Relaxed structures from a DFT study of the reaction MoCl5* → MoCl4* + Cl* on Mo(110) precovered with 7.1 CH3 per nm²

They can include metastable forms and reference structures, such as a clean host or a free molecule. Learned potentials proposed many of the starting structures, and made any amorphous part.

A slab (C8H24Mo64), relaxed in rev-vdW-DF2 with the first 32 atoms held:
96
Lattice="10.9074 0 0 -3.6358 10.2836 0 0 0 25" pbc="T T F"
Mo 0 0 6
Mo 2.727 0 6
Mo 5.454 0 6
Mo 8.181 0 6
Mo -0.909 2.571 6
Mo 1.818 2.571 6
Mo 4.545 2.571 6
Mo 7.272 2.571 6
Mo -1.818 5.142 6
Mo 0.909 5.142 6
Mo 3.636 5.142 6
Mo 6.363 5.142 6
Mo -2.727 7.713 6
Mo 0 7.713 6
Mo 2.727 7.713 6
Mo 5.454 7.713 6
Mo 0.909 1.285 8.226
Mo 3.636 1.285 8.226
Mo 6.363 1.285 8.226
Mo 9.089 1.285 8.226
Mo 0 3.856 8.226
Mo 2.727 3.856 8.226
Mo 5.454 3.856 8.226
Mo 8.181 3.856 8.226
Mo -0.909 6.427 8.226
Mo 1.818 6.427 8.226
Mo 4.545 6.427 8.226
Mo 7.272 6.427 8.226
Mo -1.818 8.998 8.226
Mo 0.909 8.998 8.226
Mo 3.636 8.998 8.226
Mo 6.363 8.998 8.226
Mo 2.719 0.004 10.449
Mo 5.457 0 10.448
Mo 7.285 2.563 10.442
Mo 9.993 2.561 10.426
Mo 0.012 7.733 10.435
Mo 4.563 10.257 10.409
Mo -0.001 0.01 10.455
Mo 1.814 2.603 10.513
Mo 4.536 2.57 10.455
Mo 0.914 5.131 10.487
Mo 3.636 5.139 10.488
Mo 6.371 5.146 10.476
Mo 9.08 5.149 10.498
Mo 2.728 7.701 10.456
Mo 5.474 7.69 10.496
Mo 8.171 7.7 10.479
Mo 6.396 1.292 12.546
Mo 0.882 1.193 12.642
Mo 3.748 1.337 12.613
Mo 9.117 1.283 12.601
Mo 8.236 3.835 12.582
Mo 5.571 3.881 12.569
Mo 4.548 6.367 12.613
Mo -0.981 6.475 12.606
Mo 1.841 6.472 12.59
Mo -1.747 9.047 12.601
Mo 0.91 9.03 12.608
Mo 3.607 8.972 12.604
Mo 6.279 8.977 12.614
Mo 0.064 3.793 12.744
Mo 2.696 3.787 12.78
Mo 7.333 6.581 13.064
C 9.188 2.851 14.41
C 5.653 5.333 14.371
C 2.095 8.217 14.374
C 1.498 0.092 14.551
H 4.188 1.621 14.644
C 3.565 2.575 14.6
H -0.87 6.224 14.63
H 6.07 9.163 14.635
H 9.084 1.744 14.666
H 5.696 4.25 14.676
C 1.23 4.297 14.661
C 6.519 8.113 14.735
H 3.081 8.627 14.741
H -1.977 9.274 14.721
H 2.292 4.641 14.78
H 6.593 5.725 14.844
C -2.001 6.295 14.756
H 2.058 7.166 14.762
H 8.304 3.304 14.915
H -0.83 3.177 14.974
H 0.662 5.175 15.007
H 4.829 5.786 14.97
H 1.327 8.777 14.959
H 0.544 0.292 15.078
H 2.316 0.563 15.102
H 4.225 3.274 15.13
H 2.705 2.389 15.256
H 8.696 5.367 15.312
H 5.715 7.589 15.268
H 1.105 3.487 15.4
H 7.338 8.284 15.445
H -2.094 7.135 15.459
